Relaxed crystal structures

Ti12Ir3Si (Fm-3), relaxed in PBEsol:
{"group": "Fm-3", "cell": {"a": 9.905}, "sites": [["Ti", "48h", 0, 0.2522, 0.1255], ["Si", "4a", 0, 0, 0], ["Ir", "4b", 0.5, 0.5, 0.5], ["Ir", "8c", 0.25, 0.25, 0.25]]}
